Relaxed structures from a DFT study of these cases:
- a 2-atom Ir cluster on TiN(111), with a full layer of O in the places of the next N, and H on one O in three
- a single Ir adatom on TiN(111), with a full layer of O in the places of the next N, and H on one O in three
- a 3-atom Ir cluster on TiN(111), with a full layer of O in the places of the next N, and H on one O in three
- a 4-atom Ir cluster on TiN(111), with a full layer of O in the places of the next N, and H on one O in three
- a 5-atom Ir cluster on TiN(111), with a full layer of O in the places of the next N, and H on one O in three
- a 6-atom Ir cluster on TiN(111), with a full layer of O in the places of the next N, and H on one O in three

They can include metastable forms and reference structures, such as a clean host or a free molecule. Learned potentials proposed many of the starting structures, and made any amorphous part.

A slab (H4Ir6N36O24Ti48, net moment 1.7 μB), relaxed in r2SCAN+rVV10 with the first 48 atoms held:
118
Lattice="10.3475 0 0 -5.1737 8.9612 0 0 0 28.8" pbc="T T F"
O 4.307 1.491 2
O 9.481 1.491 2
O 1.72 2.984 2
O 6.894 2.984 2
O -0.866 4.478 2
O 4.307 4.478 2
O 1.72 5.971 2
O 6.894 5.971 2
O -0.866 7.465 2
O 4.307 7.465 2
O -3.454 8.958 2
O 1.72 8.958 2
Ti 0.858 1.491 2.95
Ti 6.032 1.491 2.95
Ti 3.445 2.984 2.95
Ti 8.618 2.984 2.95
Ti 0.858 4.478 2.95
Ti 6.032 4.478 2.95
Ti -1.729 5.971 2.95
Ti 3.445 5.971 2.95
Ti 0.858 7.465 2.95
Ti 6.031 7.465 2.95
Ti -1.729 8.958 2.95
Ti 3.445 8.958 2.95
N 2.583 1.491 4.17
N 7.756 1.491 4.17
N -0.004 2.984 4.17
N 5.17 2.984 4.17
N 2.583 4.478 4.17
N 7.756 4.478 4.17
N -0.004 5.971 4.17
N 5.17 5.971 4.17
N -2.591 7.465 4.17
N 2.583 7.465 4.17
N -0.004 8.958 4.17
N 5.17 8.958 4.17
Ti 4.307 1.491 5.389
Ti 9.481 1.491 5.389
Ti 1.72 2.984 5.389
Ti 6.894 2.984 5.389
Ti -0.866 4.478 5.389
Ti 4.307 4.478 5.389
Ti 1.72 5.971 5.389
Ti 6.894 5.971 5.389
Ti -0.866 7.465 5.389
Ti 4.307 7.465 5.389
Ti -3.454 8.958 5.389
Ti 1.72 8.958 5.389
N 3.446 0 6.615
N 0.857 1.487 6.615
N 6.024 1.489 6.606
N 3.437 2.983 6.612
N 8.615 2.978 6.614
N 0.85 4.475 6.613
N 6.028 4.48 6.602
N -1.729 5.97 6.606
N 3.442 5.981 6.601
N -4.308 7.474 6.613
N 0.862 7.465 6.607
N 3.451 8.958 6.614
Ti 2.568 1.486 7.842
Ti 7.732 1.475 7.811
Ti -0.007 2.973 7.832
Ti 5.167 2.985 7.811
Ti 2.582 4.498 7.79
Ti 7.75 4.479 7.811
Ti -0.008 5.986 7.832
Ti 5.158 5.987 7.809
Ti -2.579 7.47 7.834
Ti 2.584 7.473 7.839
Ti 0.004 8.947 7.834
Ti -0.001 0.002 7.857
N 4.322 1.493 9.044
N -0.863 4.468 9.046
N 4.323 4.48 9.033
N 6.889 5.954 9.044
N 1.7 0.027 9.109
N -0.842 1.491 9.089
N 1.721 2.983 9.07
N 6.902 2.987 9.05
N 1.718 5.969 9.054
N -0.879 7.458 9.052
N 4.293 7.464 9.055
N 1.711 8.96 9.065
Ti 8.602 0.042 10.216
Ti 3.483 5.926 10.221
Ti 6.007 7.417 10.212
Ti 0.798 7.456 10.229
Ti -1.712 8.954 10.229
Ti 6.054 1.513 10.266
Ti 3.466 3.021 10.275
Ti 8.617 2.966 10.286
Ti 0.876 4.482 10.272
Ti 6.052 4.481 10.328
Ti -1.689 5.932 10.263
Ti 0.889 1.441 10.573
O 7.753 1.499 11.247
O 2.71 1.561 11.181
O -0.027 3.011 11.241
O 5.175 3.002 11.227
O 2.59 4.487 11.221
O 7.751 4.466 11.226
O -0.008 5.96 11.242
O 5.163 5.95 11.238
O -2.619 7.381 11.244
O 5.205 0.029 11.391
O 2.57 7.446 11.376
O 5.043 8.87 11.362
H 2.602 7.444 12.341
Ir 1.005 0.447 12.987
H 1.515 3.861 13.325
Ir -2.622 7.539 13.332
Ir -0.71 8.922 13.28
H -2.581 5.94 13.484
Ir 0.865 2.675 14.09
Ir 2.822 1.452 14.396
Ir -1.933 8.369 15.514
H -0.473 7.836 15.737

A slab (H4Ir6N36O24Ti48, net moment 3 μB), relaxed in RPBE with the first 48 atoms held:
118
Lattice="10.3475 0 0 -5.1737 8.9612 0 0 0 28.8" pbc="T T F"
O 4.307 1.491 2
O 9.481 1.491 2
O 1.72 2.984 2
O 6.894 2.984 2
O -0.866 4.478 2
O 4.307 4.478 2
O 1.72 5.971 2
O 6.894 5.971 2
O -0.866 7.465 2
O 4.307 7.465 2
O -3.454 8.958 2
O 1.72 8.958 2
Ti 0.858 1.491 2.95
Ti 6.032 1.491 2.95
Ti 3.445 2.984 2.95
Ti 8.619 2.984 2.95
Ti 0.858 4.478 2.95
Ti 6.032 4.478 2.95
Ti -1.729 5.971 2.95
Ti 3.445 5.971 2.95
Ti 0.858 7.465 2.95
Ti 6.031 7.465 2.95
Ti -1.729 8.958 2.95
Ti 3.445 8.958 2.95
N 2.583 1.491 4.17
N 7.756 1.491 4.17
N -0.004 2.984 4.17
N 5.17 2.984 4.17
N 2.583 4.478 4.17
N 7.756 4.478 4.17
N -0.004 5.971 4.17
N 5.17 5.971 4.17
N -2.591 7.465 4.17
N 2.583 7.465 4.17
N -0.004 8.958 4.17
N 5.17 8.958 4.17
Ti 4.307 1.491 5.389
Ti 9.481 1.491 5.389
Ti 1.72 2.984 5.389
Ti 6.894 2.984 5.389
Ti -0.866 4.478 5.389
Ti 4.307 4.478 5.389
Ti 1.72 5.971 5.389
Ti 6.894 5.971 5.389
Ti -0.866 7.465 5.389
Ti 4.307 7.465 5.389
Ti -3.454 8.958 5.389
Ti 1.72 8.958 5.389
N 0.858 1.495 6.646
N 6.026 1.491 6.647
N 3.447 2.984 6.649
N 8.619 2.985 6.646
N 0.856 4.479 6.644
N 3.45 5.974 6.647
N -4.308 7.462 6.646
N -1.733 8.952 6.65
N 3.446 8.959 6.645
N 6.031 4.472 6.65
N -1.731 5.974 6.652
N 0.856 7.469 6.651
Ti 5.158 0.006 7.905
Ti 2.59 1.486 7.882
Ti 7.744 1.493 7.884
Ti -0.006 2.994 7.912
Ti 5.168 2.98 7.92
Ti 2.579 4.483 7.884
Ti 7.756 4.482 7.895
Ti -0.005 5.97 7.884
Ti 5.182 5.972 7.892
Ti -2.591 7.463 7.932
Ti 2.577 7.461 7.899
Ti 5.178 8.95 7.884
N 9.48 1.496 9.121
N 1.719 2.987 9.124
N 6.878 2.982 9.147
N -0.867 4.477 9.139
N 4.316 4.465 9.147
N 1.73 5.992 9.135
N 4.298 7.463 9.14
N -3.442 8.941 9.144
N 1.727 8.955 9.138
N 4.306 1.498 9.156
N -3.45 5.974 9.153
N -0.88 7.468 9.155
Ti 8.668 0.07 10.35
Ti 0.882 1.427 10.298
Ti 3.368 2.974 10.344
Ti 8.547 2.972 10.332
Ti 0.907 4.541 10.306
Ti -1.709 5.913 10.329
Ti 3.492 5.901 10.345
Ti 0.796 7.494 10.328
Ti 5.954 7.46 10.346
Ti 3.47 0.058 10.364
Ti 6.06 1.418 10.352
Ti 6.068 4.531 10.353
O -0.004 3.007 11.338
O 5.167 0.002 11.402
O 7.751 1.478 11.38
O 2.581 4.493 11.362
O 5.169 5.971 11.394
O 5.165 8.953 11.376
O 5.158 2.982 11.524
O 0.034 6.014 11.502
O -2.599 7.456 11.531
O 2.593 7.471 11.507
O 2.54 1.499 11.59
O 7.755 4.425 11.56
H 0.251 2.838 12.335
H 5.143 2.985 12.495
H -2.622 7.45 12.503
H 2.589 7.457 12.479
Ir 1.674 2.001 13.484
Ir -1.91 4.092 13.565
Ir -0.039 5.659 13.556
Ir -0.471 2.457 14.637
Ir 1.361 4.08 14.66
Ir -0.866 4.726 15.787

A slab (H4Ir6N36O24Ti48), relaxed in PBEsol with the first 48 atoms held:
118
Lattice="10.3475 0 0 -5.1737 8.9612 0 0 0 28.8" pbc="T T F"
O 4.307 1.491 2
O 9.481 1.491 2
O 1.72 2.984 2
O 6.894 2.984 2
O -0.866 4.478 2
O 4.307 4.478 2
O 1.72 5.971 2
O 6.894 5.971 2
O -0.866 7.465 2
O 4.307 7.465 2
O -3.454 8.958 2
O 1.72 8.958 2
Ti 0.858 1.491 2.95
Ti 6.032 1.491 2.95
Ti 3.445 2.984 2.95
Ti 8.619 2.984 2.95
Ti 0.858 4.478 2.95
Ti 6.032 4.478 2.95
Ti -1.729 5.971 2.95
Ti 3.445 5.971 2.95
Ti 0.858 7.465 2.95
Ti 6.031 7.465 2.95
Ti -1.729 8.958 2.95
Ti 3.445 8.958 2.95
N 2.583 1.491 4.17
N 7.756 1.491 4.17
N -0.004 2.984 4.17
N 5.17 2.984 4.17
N 2.583 4.478 4.17
N 7.756 4.478 4.17
N -0.004 5.971 4.17
N 5.17 5.971 4.17
N -2.591 7.465 4.17
N 2.583 7.465 4.17
N -0.004 8.958 4.17
N 5.17 8.958 4.17
Ti 4.307 1.491 5.389
Ti 9.481 1.491 5.389
Ti 1.72 2.984 5.389
Ti 6.894 2.984 5.389
Ti -0.866 4.478 5.389
Ti 4.307 4.478 5.389
Ti 1.72 5.971 5.389
Ti 6.894 5.971 5.389
Ti -0.866 7.465 5.389
Ti 4.307 7.465 5.389
Ti -3.454 8.958 5.389
Ti 1.72 8.958 5.389
N 0.854 1.495 6.606
N 6.021 1.49 6.589
N 3.438 2.984 6.6
N 8.622 2.986 6.601
N 0.854 4.476 6.604
N 6.027 4.481 6.595
N -1.725 5.973 6.606
N 3.447 5.975 6.602
N -4.305 7.468 6.604
N 0.866 7.461 6.601
N -1.731 8.951 6.601
N 3.45 8.96 6.601
Ti 2.58 1.48 7.796
Ti 7.732 1.489 7.786
Ti 5.174 2.99 7.818
Ti 2.579 4.487 7.796
Ti 7.746 4.488 7.8
Ti 0.001 5.977 7.829
Ti 5.176 5.985 7.817
Ti -2.578 7.46 7.844
Ti 2.596 7.473 7.826
Ti -0.002 8.949 7.803
Ti -5.17 8.955 7.818
Ti 0.003 2.989 7.852
N -0.854 1.478 9.018
N 4.323 1.499 9.003
N 6.843 2.987 9
N -0.856 4.496 9.031
N 4.322 4.48 9.011
N -3.445 5.981 9.035
N -0.859 7.451 9.027
N 4.304 7.47 9.034
N 1.733 8.95 9.025
N 1.715 0.006 9.061
N 1.697 2.98 9.057
N 1.719 5.964 9.056
Ti 3.521 0.019 10.147
Ti 3.394 3.014 10.147
Ti 8.498 2.969 10.103
Ti 8.655 0.056 10.201
Ti 6.074 1.433 10.199
Ti 6.053 4.541 10.213
Ti -1.702 5.935 10.203
Ti 3.495 5.92 10.192
Ti 5.966 7.441 10.202
Ti 0.804 7.501 10.208
Ti 0.888 4.532 10.34
Ti 0.927 1.413 10.376
O -0.121 2.952 11.043
O 5.177 0.033 11.249
O 7.76 1.501 11.192
O 2.639 4.503 11.221
O 5.171 5.962 11.227
O 2.779 1.494 11.262
O 5.169 2.982 11.306
O 7.745 4.457 11.323
O -2.592 7.482 11.344
O 2.592 7.467 11.334
O 0.061 6.071 11.367
O 5.114 8.843 11.378
H -0.345 2.845 12.11
H 4.872 2.853 12.249
H 2.605 7.459 12.31
H -2.613 7.657 12.315
Ir 0.677 1.018 12.943
Ir 0.448 4.806 12.987
Ir 3.218 1.313 13.224
Ir -2.075 4.662 13.232
Ir -0.722 2.842 13.906
Ir 1.721 2.964 14.013

A slab (H4Ir6N36O24Ti48, net moment 3.1 μB), relaxed in RPBE with the first 48 atoms held:
118
Lattice="10.3475 0 0 -5.1737 8.9612 0 0 0 28.8" pbc="T T F"
O 4.307 1.491 2
O 9.481 1.491 2
O 1.72 2.984 2
O 6.894 2.984 2
O -0.866 4.478 2
O 4.307 4.478 2
O 1.72 5.971 2
O 6.894 5.971 2
O -0.866 7.465 2
O 4.307 7.465 2
O -3.454 8.958 2
O 1.72 8.958 2
Ti 0.858 1.491 2.95
Ti 6.032 1.491 2.95
Ti 3.445 2.984 2.95
Ti 8.619 2.984 2.95
Ti 0.858 4.478 2.95
Ti 6.032 4.478 2.95
Ti -1.729 5.971 2.95
Ti 3.445 5.971 2.95
Ti 0.858 7.465 2.95
Ti 6.031 7.465 2.95
Ti -1.729 8.958 2.95
Ti 3.445 8.958 2.95
N 2.583 1.491 4.17
N 7.756 1.491 4.17
N -0.004 2.984 4.17
N 5.17 2.984 4.17
N 2.583 4.478 4.17
N 7.756 4.478 4.17
N -0.004 5.971 4.17
N 5.17 5.971 4.17
N -2.591 7.465 4.17
N 2.583 7.465 4.17
N -0.004 8.958 4.17
N 5.17 8.958 4.17
Ti 4.307 1.491 5.389
Ti 9.481 1.491 5.389
Ti 1.72 2.984 5.389
Ti 6.894 2.984 5.389
Ti -0.866 4.478 5.389
Ti 4.307 4.478 5.389
Ti 1.72 5.971 5.389
Ti 6.894 5.971 5.389
Ti -0.866 7.465 5.389
Ti 4.307 7.465 5.389
Ti -3.454 8.958 5.389
Ti 1.72 8.958 5.389
N 0.856 1.494 6.649
N 6.032 1.492 6.647
N 3.448 2.982 6.647
N 8.621 2.986 6.647
N 0.857 4.474 6.647
N 6.03 4.478 6.648
N -1.732 5.974 6.648
N 3.445 5.973 6.647
N 0.861 7.462 6.647
N 6.033 7.468 6.648
N -1.729 8.954 6.647
N 3.444 8.957 6.648
Ti 5.175 0 7.89
Ti 10.342 0 7.892
Ti 2.577 1.484 7.9
Ti 7.762 1.494 7.894
Ti -0.011 2.985 7.912
Ti 5.174 2.984 7.905
Ti 2.584 4.479 7.892
Ti 7.758 4.473 7.891
Ti -0.009 5.965 7.897
Ti 5.175 5.975 7.9
Ti -2.597 7.465 7.911
Ti 2.584 7.467 7.903
N -0.858 1.498 9.14
N 4.308 1.501 9.14
N 1.713 2.985 9.146
N 6.881 2.987 9.139
N -0.859 4.474 9.141
N 4.306 4.467 9.143
N -3.448 5.981 9.143
N 1.726 5.982 9.148
N -0.873 7.465 9.143
N 4.299 7.459 9.137
N -3.449 8.948 9.147
N 1.719 8.946 9.137
Ti 8.633 0.029 10.296
Ti 3.487 0.063 10.345
Ti 0.903 1.443 10.334
Ti 6.049 1.434 10.328
Ti 8.572 2.989 10.294
Ti 6.038 4.545 10.325
Ti -1.693 5.921 10.333
Ti 5.967 7.463 10.335
Ti 3.37 2.978 10.369
Ti 0.896 4.545 10.356
Ti 3.484 5.907 10.358
Ti 0.779 7.457 10.365
O 2.585 1.484 11.389
O 7.743 1.487 11.439
O 2.584 4.478 11.387
O -0.006 5.971 11.391
O 5.166 5.975 11.389
O -0.004 8.956 11.383
O 0.007 2.991 11.489
O 5.171 2.979 11.505
O 7.741 4.489 11.51
O -2.583 7.469 11.52
O 2.585 7.462 11.508
O 5.168 8.933 11.52
H -0.096 2.922 12.462
H 5.357 3.045 12.47
H -2.543 7.488 12.489
H 2.728 7.586 12.472
Ir 9.909 0.182 13.55
Ir 7.608 4.034 13.55
Ir 8.056 1.687 13.581
Ir 9.871 0.201 15.909
Ir 8.059 1.69 15.908
Ir 7.597 3.992 15.908

A slab (H4Ir6N36O24Ti48, net moment 2.7 μB), relaxed in PBEsol with the first 48 atoms held:
118
Lattice="10.3475 0 0 -5.1737 8.9612 0 0 0 28.8" pbc="T T F"
O 4.307 1.491 2
O 9.481 1.491 2
O 1.72 2.984 2
O 6.894 2.984 2
O -0.866 4.478 2
O 4.307 4.478 2
O 1.72 5.971 2
O 6.894 5.971 2
O -0.866 7.465 2
O 4.307 7.465 2
O -3.454 8.958 2
O 1.72 8.958 2
Ti 0.858 1.491 2.95
Ti 6.032 1.491 2.95
Ti 3.445 2.984 2.95
Ti 8.619 2.984 2.95
Ti 0.858 4.478 2.95
Ti 6.032 4.478 2.95
Ti -1.729 5.971 2.95
Ti 3.445 5.971 2.95
Ti 0.858 7.465 2.95
Ti 6.031 7.465 2.95
Ti -1.729 8.958 2.95
Ti 3.445 8.958 2.95
N 2.583 1.491 4.17
N 7.756 1.491 4.17
N -0.004 2.984 4.17
N 5.17 2.984 4.17
N 2.583 4.478 4.17
N 7.756 4.478 4.17
N -0.004 5.971 4.17
N 5.17 5.971 4.17
N -2.591 7.465 4.17
N 2.583 7.465 4.17
N -0.004 8.958 4.17
N 5.17 8.958 4.17
Ti 4.307 1.491 5.389
Ti 9.481 1.491 5.389
Ti 1.72 2.984 5.389
Ti 6.894 2.984 5.389
Ti -0.866 4.478 5.389
Ti 4.307 4.478 5.389
Ti 1.72 5.971 5.389
Ti 6.894 5.971 5.389
Ti -0.866 7.465 5.389
Ti 4.307 7.465 5.389
Ti -3.454 8.958 5.389
Ti 1.72 8.958 5.389
N 0.856 1.495 6.604
N 6.031 1.493 6.601
N -1.724 2.986 6.6
N 3.447 2.983 6.603
N 0.858 4.473 6.602
N 6.03 4.477 6.602
N -1.731 5.975 6.602
N 3.443 5.971 6.602
N 0.861 7.462 6.602
N 6.034 7.468 6.602
N -1.73 8.955 6.601
N 3.444 8.956 6.601
Ti 10.342 0.001 7.814
Ti 2.579 1.486 7.824
Ti 7.763 1.493 7.812
Ti -0.009 2.986 7.84
Ti 5.172 2.984 7.832
Ti 2.584 4.477 7.821
Ti 7.759 4.475 7.812
Ti -0.007 5.965 7.82
Ti 5.172 5.974 7.819
Ti -2.596 7.466 7.835
Ti 2.583 7.464 7.829
Ti 0 8.96 7.813
N -0.856 1.498 9.029
N 4.302 1.503 9.031
N 1.715 2.986 9.045
N 6.881 2.989 9.025
N -0.855 4.475 9.033
N 4.305 4.467 9.037
N -3.447 5.98 9.03
N 1.725 5.981 9.046
N -0.87 7.467 9.035
N 4.299 7.453 9.023
N -3.447 8.949 9.037
N 1.718 8.945 9.025
Ti 8.633 0.018 10.145
Ti 8.577 2.991 10.148
Ti 3.488 0.064 10.211
Ti 0.908 1.448 10.201
Ti 6.031 1.438 10.184
Ti 3.375 2.978 10.245
Ti 0.896 4.545 10.232
Ti 6.03 4.547 10.189
Ti -1.687 5.925 10.191
Ti 3.484 5.91 10.228
Ti 0.784 7.459 10.235
Ti 5.97 7.457 10.19
O 2.584 1.481 11.227
O 7.729 1.482 11.237
O 2.585 4.479 11.224
O -0.008 5.974 11.227
O 5.169 5.979 11.225
O -0.003 8.958 11.216
O -0.008 2.984 11.321
O 5.184 2.975 11.329
O -2.597 4.501 11.316
O -2.587 7.465 11.338
O 2.597 7.472 11.337
O 5.175 8.92 11.33
H -0.167 2.849 12.291
H 5.493 3.094 12.282
H -2.564 7.472 12.311
H 2.809 7.662 12.29
Ir 9.871 0.225 13.27
Ir 8.03 1.695 13.278
Ir 7.497 3.994 13.26
Ir 9.789 0.242 15.601
Ir 7.978 1.67 15.578
Ir 7.436 3.916 15.589
